Relaxed surfaces of MgCu4Zr (F-43m)

Miller indices refer to the conventional cell with roughly a = 7.0 Å. A slab's termination, or an adsorbate's site, needn't be the most stable one. Unless it was free, the lattice is the bulk crystal's, which may come from another functional.

A (111) slab (16 Cu, 4 Mg and 4 Zr atoms), relaxed in r2SCAN with the first 8 atoms held:
24
Lattice="4.9526 0 0 -2.4763 4.289 0 0 0 29.6602" pbc="T T F"
Zr 0 0 13.062
Cu 2.476 1.43 13.572
Mg 0 2.859 14.073
Cu 1.242 0.717 15.587
Cu 3.71 0.717 15.587
Cu 2.476 2.855 15.587
Zr 0 2.859 17.106
Cu 0 0 17.616
Cu 0 1.411 7.597
Cu -1.255 3.584 7.597
Cu 1.255 3.584 7.597
Zr 2.476 1.43 9.002
Cu 0 2.859 9.561
Mg 0 0 10.045
Cu -1.236 2.146 11.543
Cu 1.236 2.146 11.543
Cu 0 4.287 11.543
Mg 2.476 1.43 18.072
Cu 0 1.43 19.627
Cu -1.238 3.574 19.627
Cu 1.238 3.574 19.627
Zr 2.476 1.43 21.056
Cu 0 2.859 21.678
Mg 0 0 22.232

A (111) slab (16 Cu, 4 Mg and 4 Zr atoms), relaxed in r2SCAN with the first 8 atoms held:
24
Lattice="4.9526 0 0 -2.4763 4.289 0 0 0 29.6569" pbc="T T F"
Cu 2.476 1.43 12.054
Mg 0 2.859 12.555
Cu 1.242 0.717 14.069
Cu 3.71 0.717 14.069
Cu 2.476 2.855 14.069
Zr 0 2.859 15.587
Cu 0 0 16.098
Mg 2.476 1.43 16.598
Zr 2.476 1.43 7.711
Cu 0 2.859 7.938
Mg 0 0 8.475
Cu -1.23 2.149 10.021
Cu 1.23 2.149 10.021
Cu 0 4.279 10.021
Zr 0 0 11.533
Cu 0 1.422 18.118
Cu -1.245 3.578 18.118
Cu 1.245 3.578 18.118
Zr 2.476 1.43 19.621
Cu 0 2.859 20.112
Mg 0 0 20.83
Cu 2.476 0.025 22.028
Cu 1.259 2.132 22.028
Cu 3.693 2.132 22.028

A (311) slab (20 Cu, 5 Mg and 5 Zr atoms), relaxed in r2SCAN with the first 11 atoms held:
30
Lattice="4.9526 0 0 -2.4763 8.2129 0 0 0 24.7678" pbc="T T F"
Cu 2.476 5.221 10.933
Mg 2.476 0.747 11.724
Cu 1.242 3.361 11.985
Cu 3.71 3.361 11.985
Cu 2.476 7.469 11.992
Zr 0 5.973 12.251
Cu 0 1.488 13.044
Mg 2.476 5.226 13.835
Cu 0 3.736 14.104
Cu -1.242 7.841 14.097
Cu 1.242 7.841 14.097
Mg 0 0.044 7.392
Cu 0 6.591 7.817
Cu 1.192 2.654 7.872
Cu 3.761 2.654 7.872
Zr 2.476 5.26 8.167
Cu 2.476 0.721 8.729
Mg 0 4.451 9.642
Cu 2.476 2.981 9.901
Cu -1.226 7.089 9.869
Cu 1.226 7.089 9.869
Zr 0 1.429 10.053
Zr 2.476 2.189 14.459
Cu 0 6.007 15.202
Mg 0 1.614 16.186
Cu 1.262 4.18 16.153
Cu 3.691 4.18 16.153
Cu 2.476 0.027 16.252
Zr 2.476 6.747 16.3
Cu 2.476 2.275 17.06

A (110) slab (20 Cu, 5 Mg and 5 Zr atoms), relaxed in r2SCAN:
30
Lattice="4.9526 0 0 0 7.004 0 0 0 27.3895" pbc="T T F"
Cu 0 2.426 7.719
Mg 0 6.825 8.43
Cu 1.258 4.331 8.809
Cu 3.694 4.331 8.809
Zr 2.476 1.768 8.874
Cu 2.476 6.191 9.836
Cu 0 2.658 10.076
Zr 0 5.397 11.095
Cu 1.244 0.909 11.224
Cu 3.709 0.909 11.224
Mg 2.476 3.584 11.281
Cu 2.476 6.144 12.431
Cu 0 2.648 12.475
Zr 2.476 1.746 13.695
Cu 1.237 4.42 13.695
Cu 3.716 4.42 13.695
Mg 0 6.984 13.695
Cu 0 2.648 14.914
Cu 2.476 6.144 14.959
Mg 2.476 3.584 16.108
Cu 1.244 0.909 16.165
Cu 3.709 0.909 16.165
Zr 0 5.397 16.295
Cu 0 2.658 17.313
Cu 2.476 6.191 17.554
Zr 2.476 1.768 18.516
Cu 1.258 4.331 18.581
Cu 3.694 4.331 18.581
Mg 0 6.825 18.959
Cu 0 2.426 19.671

A (100) slab (32 Cu, 8 Mg and 8 Zr atoms), relaxed in r2SCAN:
48
Lattice="7.004 0 0 0 7.004 0 0 0 29.0079" pbc="T T F"
Mg 0 0 7.555
Cu 4.434 0.758 8.453
Cu 6.246 2.57 8.453
Cu 0.758 4.434 8.453
Cu 2.57 6.246 8.453
Zr 1.826 1.826 9.271
Zr 5.178 5.178 9.271
Cu 4.383 2.621 10.076
Cu 2.621 4.383 10.076
Cu 6.129 0.874 10.158
Cu 0.874 6.129 10.158
Mg 3.502 0 11.016
Mg 0 3.502 11.016
Cu 0.888 0.888 11.873
Cu 2.629 2.629 11.86
Cu 4.375 4.375 11.86
Cu 6.116 6.116 11.873
Zr 5.251 1.753 12.763
Zr 1.753 5.251 12.763
Cu 2.631 0.886 13.625
Cu 0.886 2.631 13.625
Cu 6.118 4.373 13.625
Cu 4.373 6.118 13.625
Mg 0 0 14.502
Mg 3.502 3.502 14.506
Cu 4.388 0.871 15.383
Cu 6.133 2.616 15.383
Cu 0.871 4.388 15.383
Cu 2.616 6.133 15.383
Zr 1.749 1.749 16.245
Zr 5.255 5.255 16.245
Cu 6.131 0.873 17.148
Cu 4.39 2.614 17.135
Cu 2.614 4.39 17.135
Cu 0.873 6.131 17.148
Mg 3.502 0 17.992
Mg 0 3.502 17.992
Cu 0.881 0.881 18.932
Cu 2.628 2.628 18.85
Cu 4.376 4.376 18.85
Cu 6.123 6.123 18.932
Zr 5.328 1.676 19.736
Zr 1.676 5.328 19.736
Cu 2.744 0.932 20.555
Cu 0.932 2.744 20.555
Cu 6.072 4.26 20.555
Cu 4.26 6.072 20.555
Mg 3.502 3.502 21.453

A (331) slab (28 Cu, 7 Mg and 7 Zr atoms), relaxed in r2SCAN with the first 16 atoms held:
42
Lattice="4.9526 0 0 2.4763 10.7938 0 0 0 26.0502" pbc="T T F"
Mg 2.476 3.977 10.918
Cu 1.234 1.423 11.52
Cu 3.718 1.423 11.52
Cu 2.476 6.815 11.525
Zr 2.476 9.658 12.123
Cu 4.953 3.405 12.32
Mg 4.953 7.953 12.525
Cu 1.242 5.4 13.127
Cu 3.71 5.4 13.127
Cu 4.953 10.792 13.132
Zr 2.476 2.84 13.73
Cu 2.476 7.382 13.927
Mg 4.953 1.136 14.131
Cu 4.953 3.975 14.739
Cu 3.718 9.376 14.733
Cu 6.187 9.376 14.733
Cu 4.953 2.147 7.693
Mg 4.953 6.807 7.816
Cu 1.248 4.229 8.364
Cu 3.705 4.229 8.364
Cu 4.953 9.736 8.398
Zr 2.476 1.693 8.989
Cu 2.476 6.195 9.107
Mg 2.476 10.589 9.092
Cu 3.716 8.211 9.903
Cu 6.189 8.211 9.903
Cu 4.953 2.82 9.962
Zr 4.953 5.692 10.459
Cu 4.953 10.198 10.731
Zr 4.953 6.922 15.368
Cu 2.476 0.547 15.487
Mg 2.476 5.133 15.656
Cu 1.232 2.518 16.315
Cu 3.72 2.518 16.315
Cu 2.476 8.04 16.477
Zr 4.953 0.045 16.891
Cu 4.953 4.403 17.212
Mg 4.953 8.988 17.597
Cu 3.703 6.373 17.775
Cu 6.202 6.373 17.775
Cu 2.476 0.996 17.861
Zr 2.476 3.847 18.29

A (211) slab (32 Cu, 8 Mg and 8 Zr atoms), relaxed in r2SCAN with the first 18 atoms held:
48
Lattice="4.9526 0 0 0 12.1312 0 0 0 25.7296" pbc="T T F"
Mg 0 0 11.077
Cu 0 4.544 11.077
Zr 0 9.098 11.077
Cu 2.476 10.616 11.081
Cu 1.234 2.529 11.789
Cu 3.718 2.529 11.789
Cu 2.476 0.5 12.506
Zr 2.476 5.055 12.506
Cu 0 6.573 12.511
Mg 2.476 8.087 12.506
Cu 1.242 10.616 13.219
Cu 3.71 10.616 13.219
Zr 0 1.011 13.936
Cu 2.476 2.529 13.941
Mg 0 4.044 13.936
Cu 0 8.588 13.936
Cu 1.234 6.573 14.648
Cu 3.718 6.573 14.648
Cu 1.278 2.59 7.662
Cu 3.675 2.59 7.662
Mg 0 8.191 8.164
Cu 0 0.535 8.298
Cu 2.476 6.471 8.267
Zr 0 5.112 8.364
Cu 1.205 10.644 8.985
Cu 3.748 10.644 8.985
Zr 2.476 0.968 9.631
Cu 2.476 8.604 9.601
Cu 0 2.55 9.691
Mg 2.476 4.033 9.671
Cu 1.247 6.586 10.369
Cu 3.705 6.586 10.369
Mg 2.476 12.095 15.307
Cu 2.476 4.556 15.362
Zr 2.476 9.027 15.438
Cu 0 10.617 15.36
Cu 1.242 2.526 16.046
Cu 3.71 2.526 16.046
Zr 0 4.995 16.715
Cu 0 0.536 16.836
Cu 2.476 6.51 16.896
Mg 0 8.122 17.014
Cu 1.262 10.697 17.455
Cu 3.69 10.697 17.455
Zr 2.476 1.095 18.021
Cu 2.476 8.645 17.995
Cu 0 2.656 18.187
Mg 2.476 4.116 18.343

A (210) slab (28 Cu, 7 Mg and 7 Zr atoms), relaxed in r2SCAN with the first 15 atoms held:
42
Lattice="7.004 0 0 -3.502 7.8307 0 0 0 25.5753" pbc="T T F"
Cu 4.38 1.173 11.02
Cu 2.624 5.086 11.025
Zr -1.751 3.915 11.415
Cu 2.624 2.745 11.806
Cu -2.624 6.657 11.811
Mg 0 1.566 12.198
Cu 2.624 0.388 12.591
Cu 0.878 4.306 12.586
Zr 1.751 7.048 12.981
Cu 4.38 1.959 13.377
Cu -0.878 5.877 13.372
Mg 3.502 4.698 13.765
Cu -0.878 3.52 14.157
Cu -2.624 7.438 14.152
Zr 1.751 2.349 14.548
Mg -0.007 0.137 7.579
Cu 1.047 2.739 8.041
Cu -0.887 6.715 8.075
Zr 1.717 5.463 8.49
Cu 4.401 0.321 8.706
Mg 3.695 3.071 8.801
Cu -0.828 4.37 8.768
Cu 4.308 5.806 9.342
Cu -0.856 1.972 9.456
Zr 1.768 0.834 9.825
Cu 0.878 3.543 10.302
Cu 2.641 7.443 10.271
Mg -0.054 6.298 10.7
Cu 6.135 1.166 14.91
Cu 0.898 5.065 14.94
Mg -0.04 7.79 15.255
Cu 4.404 2.728 15.666
Cu 2.679 6.633 15.742
Zr -1.768 5.454 16.17
Cu 0.864 0.452 16.548
Cu 2.667 4.303 16.488
Cu 2.686 1.923 17.191
Mg 0.198 3.185 17.168
Cu 0.86 5.881 17.197
Zr 5.283 0.744 17.456
Cu -0.76 7.468 17.842
Cu 4.579 3.372 17.945
